Relaxed structures: amorphous Hf85Si15 oxide

A learned potential made each cell by melting and quenching, and DFT then relaxed it at 0 K.

A cell of the glass, with its volume free (Hf28O66Si5), relaxed in r2SCAN+rVV10:
99
Lattice="10.7281 0 0 0 10.7281 0 0 0 10.7281" pbc="T T T"
O 3.518 9.725 0.305
O 4.848 1.538 0.522
O 2.372 3.21 0.744
O 8.822 0.469 0.828
O 10.554 5.397 1.081
Hf 7.539 9.422 1.118
Hf 5.354 6.883 1.306
Hf 4.359 3.142 1.387
Hf 0.118 7.353 1.639
O 1.536 0.216 1.668
O 5.525 4.957 1.688
O 9.187 8.298 2.002
Hf 3.005 9.529 2.217
O 8.243 3.438 2.433
O 4.017 7.765 2.401
O 6.559 8.202 2.436
O 6.815 0.193 2.456
Hf 8.452 1.417 2.536
O 10.466 2.362 2.484
O 1.528 8.234 2.775
O 3.507 1.885 2.892
O 5.822 2.784 2.857
Hf 10.048 4.368 2.956
O 8.308 5.776 2.989
Hf 1.538 1.825 3.209
O 1.45 4.069 3.284
Hf 6.728 4.556 3.286
O 4.45 10.114 3.353
O 10.651 6.418 3.512
O 9.353 0.043 3.567
Hf 5.375 1.121 3.85
Hf 8.696 7.458 4.011
O 5.831 6.38 4.07
Hf 5.316 8.348 4.14
O 1.176 0.153 4.306
O 3.863 4.803 4.419
O 10.351 8.637 4.629
Si 10.405 10.29 4.632
Si 2.314 4.367 4.66
Hf 1.38 7.467 4.747
O 7.371 8.756 4.845
O 7.139 1.41 4.905
O 9.601 3.836 4.856
O 3.361 8.061 4.934
O 2.171 2.825 5.237
O 6.721 4.41 5.345
O 1.632 5.621 5.463
O 4.736 1.963 5.638
O 5.196 9.939 5.736
O 8.76 6.457 5.785
Hf 5.116 5.518 5.906
O 10.026 10.709 6.13
Hf 8.633 4.598 6.293
O 5.444 7.537 6.451
O 1.475 8.431 6.572
Hf 6.466 1.755 6.739
Hf 6.807 9.196 6.679
O 2.724 0.143 6.778
Hf 3.546 8.967 6.821
Hf 3.161 2.192 6.969
O 3.886 4.297 6.995
O 0.985 1.884 7.389
Hf 0.738 10.492 7.444
O 7.232 3.454 7.503
O 7.323 0.12 7.662
O 10.121 4.202 7.785
O 3.285 7.099 7.964
O 10.256 8.736 7.957
O 9.175 1.816 8.103
Si 10.512 2.641 8.138
O 7.609 7.897 8.115
O 4.861 1.543 8.166
O 5.699 5.577 8.193
O 5.009 9.296 8.329
Hf 1.255 7.556 8.62
O 2.621 3.319 8.748
O 2.133 9.389 8.743
Hf 3.553 5.142 8.876
Hf 5.591 7.45 8.949
Si 9.046 8.153 8.867
O 9.878 6.799 9.249
O 10.667 0.188 9.335
O 1.518 5.653 9.33
Hf 6.675 3.88 9.394
Hf 8.402 0.575 9.536
Hf 4.724 0.26 9.81
O 2.473 1.092 9.791
O 0.329 2.918 9.758
Hf 10.227 4.957 9.891
O 7.262 2.138 9.958
Si 1.98 2.614 10.047
O 8.276 4.797 10.027
O 4.768 4.006 10.145
O 8.783 9.167 10.073
O 4.297 6.643 10.311
O 6.541 10.356 10.31
Hf 1.386 10.234 10.513
O 6.614 7.709 10.673
O 0.955 8.204 10.691

A cell of the glass, with its volume free (Hf28O66Si5), relaxed in r2SCAN+rVV10:
99
Lattice="10.8676 0 0 0 10.8676 0 0 0 10.8676" pbc="T T T"
Si 10.438 10.463 0.091
O 3.789 1.314 0.191
O 10.46 6.27 0.2
Hf 4.881 5.789 0.326
O 10.617 8.973 0.71
O 4.734 3.819 0.766
O 8.014 6.546 0.834
O 9.505 0.602 0.916
O 5.559 7.712 0.892
Hf 5.621 1.897 1.007
O 6.198 10.823 0.973
O 3.096 6.813 1.063
O 7.899 9.011 1.19
Hf 2.801 3.064 1.306
O 1.519 4.685 1.317
Hf 9.351 5.121 1.55
Hf 7.998 0.001 2.174
O 3.005 9.843 2.186
Hf 3.921 8.161 2.274
O 1.553 1.71 2.376
O 7.073 1.789 2.437
O 4.251 1.891 2.55
O 9.638 3.344 2.465
Hf 7.091 7.398 2.466
O 5.357 6.002 2.587
O 10.704 6.167 2.769
O 3.355 4.365 2.98
O 8.212 5.847 3.25
O 5.628 8.766 3.194
Hf 1.616 5.454 3.321
Hf 3.039 0.549 3.399
Hf 10.686 2.11 3.405
O 9.687 0.311 3.489
Si 4.78 4.843 3.624
O 2.71 7.295 3.681
O 5.818 3.686 3.85
O 8.304 8.405 3.879
O 0.916 3.751 4.168
O 7.335 10.808 4.245
Hf 9.595 6.817 4.413
O 4.758 0.212 4.533
Hf 6.351 1.913 4.471
O 10.659 8.692 4.526
O 2.39 10.129 5.016
O 2.617 1.778 5.09
O 4.315 5.425 5.065
O 0.766 6.321 5.119
Hf 1.629 8.313 5.062
Hf 5.935 9.394 5.115
Hf 9.176 9.976 5.059
O 7.917 2.707 5.325
O 5.892 7.423 5.359
O 10.552 1.775 5.587
Hf 1.323 3.044 6.035
Si 5.121 6.298 6.173
O 5.38 1.721 6.339
O 9.36 6.487 6.313
O 7.605 9.305 6.296
Hf 3.594 0.539 6.445
O 2.143 4.719 6.747
O 4.539 9.54 6.652
Hf 9.131 2.556 6.851
O 10.498 4.061 6.9
O 6.207 5.378 6.951
O 1.456 7.969 7.023
O 10.05 9.986 6.969
Hf 0.23 6.032 7.192
O 7.857 0.953 7.311
O 4.073 6.831 7.282
O 2.266 2.192 7.7
O 2.266 10.313 7.933
Hf 8.171 9.923 8.084
Hf 6.092 1.617 8.241
Hf 3.454 8.504 8.158
O 7.496 3.639 8.305
O 4.295 0.814 8.439
O 4.903 3.584 8.438
Si 6.155 4.661 8.377
Hf 0.488 9.264 8.455
Hf 2.786 4.157 8.569
O 10.272 7.55 8.707
O 9.449 2.249 8.934
O 1.097 5.308 8.962
O 6.588 10.681 9.089
O 7.608 8.346 9.361
Hf 2.586 1.059 9.494
O 1.898 8.097 9.542
O 9.622 9.968 9.578
Si 8.301 3.011 9.743
O 6.173 5.58 9.683
O 4.505 8.911 9.693
O 3.427 5.575 9.849
O 2.201 2.973 10.148
O 0.935 0.032 10.169
O 6.911 2.209 10.21
Hf 6.234 9.273 10.539
Hf 1.558 6.368 10.606
Hf 9.226 7.811 10.581
O 8.694 4.054 10.839
